Relaxed surfaces of Zr2Y3GeSn2 (Cmcm)

Miller indices refer to the conventional cell with roughly a = 14.9 Å, b = 8.7 Å, c = 6.1 Å. A slab's termination, or an adsorbate's site, needn't be the most stable one. Unless it was free, the lattice is the bulk crystal's, which may come from another functional.

A (110) slab (4 Ge, 8 Sn, 12 Y and 8 Zr atoms), relaxed in r2SCAN with the first 12 atoms held:
32
Lattice="6.0697 0 0 0 8.6842 0 0 0 28.581" pbc="T T F"
Sn 4.552 6.905 12.227
Ge 1.517 1.696 12.253
Zr 0 4.218 12.659
Zr 3.035 4.218 12.659
Y 4.552 1.082 13.315
Y 1.517 7.667 13.403
Y 1.517 2.052 15.178
Sn 1.517 5.183 15.204
Sn 4.552 3.451 15.253
Y 4.552 6.583 15.279
Y 4.552 0.967 17.053
Y 1.517 7.552 17.142
Y 1.517 6.719 7.629
Sn 1.517 1.05 7.681
Y 4.552 2.02 7.716
Sn 4.552 7.678 7.79
Y 4.552 5.34 9.601
Y 1.517 3.201 9.708
Zr 0.002 0.105 10.245
Zr 3.032 0.105 10.245
Ge 4.552 2.636 10.613
Sn 1.517 6.074 10.642
Zr 3.039 4.412 17.877
Zr 6.065 4.412 17.877
Ge 4.552 6.927 18.13
Sn 1.517 1.72 18.164
Sn 4.552 2.533 20.049
Ge 1.517 5.969 19.97
Zr 3.04 8.47 20.03
Zr 6.064 8.47 20.03
Y 4.552 5.552 20.721
Y 1.517 3.135 20.814

A (110) slab (4 Ge, 8 Sn, 12 Y and 8 Zr atoms), relaxed in r2SCAN:
32
Lattice="6.0697 0 0 0 8.6842 0 0 0 30.4565" pbc="T T F"
Y 1.517 7.532 7.796
Sn 4.552 8.056 7.891
Y 1.517 2.96 9.649
Y 4.552 5.432 9.562
Zr 3.057 0.146 10.394
Zr 6.048 0.146 10.394
Sn 1.517 5.981 10.464
Ge 4.552 2.669 10.638
Ge 1.517 1.712 12.328
Sn 4.552 6.891 12.265
Zr 0.009 4.209 12.6
Zr 3.026 4.209 12.6
Y 1.517 7.604 13.345
Y 4.552 1.088 13.363
Y 1.517 2.054 15.182
Sn 1.517 5.158 15.195
Sn 4.552 3.476 15.262
Y 4.552 6.581 15.275
Y 4.552 1.03 17.112
Y 1.517 7.546 17.094
Zr 3.043 4.425 17.856
Zr 6.061 4.425 17.856
Ge 4.552 6.922 18.129
Sn 1.517 1.743 18.192
Ge 1.517 5.966 19.818
Sn 4.552 2.653 19.993
Zr 0.022 8.488 20.062
Zr 3.013 8.488 20.062
Y 4.552 5.674 20.808
Y 1.517 3.202 20.895
Sn 1.517 0.578 22.565
Y 4.552 1.102 22.661

A (001) slab (4 Ge, 8 Sn, 12 Y and 8 Zr atoms), relaxed in r2SCAN:
32
Lattice="8.6842 0 0 -4.3296 7.528 0 0 0 27.4393" pbc="T T F"
Zr 0.101 4.889 8.025
Sn -2.591 4.57 9.055
Sn 0.93 7.5 9.051
Y 2.199 0.101 9.23
Ge 1.654 2.96 9.244
Y -1.066 1.892 9.29
Y 3.212 5.47 9.309
Zr 4.277 2.528 10.603
Zr 0.068 4.979 10.764
Sn 3.454 0 12.22
Y 1.127 1.934 12.222
Sn 6.928 2.964 12.234
Ge 2.664 4.55 12.19
Y 5.368 5.658 12.178
Y 2.248 7.47 12.195
Zr 4.241 2.568 13.731
Zr 0.114 4.96 13.708
Sn 5.231 0 15.219
Y 2.107 0.058 15.244
Ge 1.691 2.978 15.25
Sn -2.573 4.564 15.205
Y 3.227 5.594 15.217
Y -1.014 1.87 15.262
Zr 4.286 2.549 16.675
Zr 0.077 5 16.837
Y 1.143 2.058 18.13
Y 5.421 5.636 18.149
Ge 2.701 4.568 18.195
Y 2.155 7.427 18.209
Sn 3.425 0.028 18.388
Sn 6.946 2.958 18.385
Zr 4.253 2.639 19.415

A (100) slab (4 Ge, 8 Sn, 12 Y and 8 Zr atoms), relaxed in r2SCAN with the first 12 atoms held:
32
Lattice="6.0697 0 0 0 8.6967 0 0 0 28.5619" pbc="T T F"
Y 4.552 3.265 11.622
Y 1.517 5.432 11.622
Ge 4.552 0.911 13.395
Y 1.517 2.138 13.395
Y 4.552 6.559 13.395
Ge 1.517 7.786 13.395
Y 4.552 3.265 15.167
Y 1.517 5.432 15.167
Zr 0 0 15.781
Zr 3.035 0 15.781
Sn 1.517 2.629 16.416
Sn 4.552 6.068 16.416
Y 1.517 1.255 7.775
Y 4.552 7.441 7.775
Zr 0 4.348 8.502
Zr 3.035 4.348 8.502
Sn 4.552 1.69 8.627
Sn 1.517 7.007 8.627
Sn 1.517 2.622 10.466
Sn 4.552 6.074 10.466
Zr 0 0 10.916
Zr 3.035 0 10.916
Sn 4.552 1.7 17.96
Sn 1.517 6.996 17.96
Zr 0 4.348 18.465
Zr 3.035 4.348 18.465
Y 1.517 1.087 19.111
Y 4.552 7.61 19.111
Ge 1.517 3.348 20.685
Ge 4.552 5.349 20.685
Y 4.552 2.553 20.979
Y 1.517 6.144 20.979

A (111) slab (6 Ge, 12 Sn, 18 Y and 12 Zr atoms), relaxed in r2SCAN:
48
Lattice="8.6842 0 0 4.3296 9.6701 0 0 0 29.4357" pbc="T T F"
Y 5.602 9.109 7.851
Sn 11.41 8.182 8.216
Zr 4.591 5.822 8.568
Sn 5.173 2.848 8.748
Y 2.165 2.851 8.938
Zr 8.66 9.591 9.245
Ge 6.935 7.16 9.392
Y 7.62 1.36 9.883
Y 9.69 6.277 9.961
Ge 1.688 0.561 10.664
Zr 4.414 7.723 10.829
Y 6.632 4.758 11.062
Sn 3.462 4.779 11.165
Zr 4.205 1.794 11.621
Sn 10.431 9.002 11.669
Y 7.569 8.161 12.305
Y 9.787 3.278 12.357
Sn 6.922 2.432 13.036
Zr 4.447 9.635 13.115
Sn 5.214 6.649 13.576
Y 10.761 6.631 13.573
Zr 4.242 3.717 13.974
Ge 2.63 1.229 14.052
Y 7.689 5.232 14.681
Y 5.349 0.337 14.755
Ge 10.409 4.34 15.383
Zr 8.797 1.852 15.462
Y 6.608 8.608 15.863
Sn 12.154 8.59 15.859
Zr 4.237 5.604 16.321
Sn 6.117 3.137 16.4
Y 3.252 2.291 17.079
Y 9.799 7.078 17.131
Zr 8.834 3.775 17.814
Sn 6.938 6.237 17.767
Sn 0.893 0.79 18.271
Y 6.407 0.81 18.374
Zr 4.27 7.516 18.606
Ge 2.667 5.008 18.771
Y 7.678 8.962 19.475
Y 5.419 4.209 19.553
Ge 10.434 8.079 20.043
Zr 8.708 5.648 20.19
Y 2.189 2.717 20.498
Sn 7.866 2.721 20.687
Zr 12.777 9.417 20.868
Sn 5.959 7.057 21.22
Y 3.082 6.13 21.584
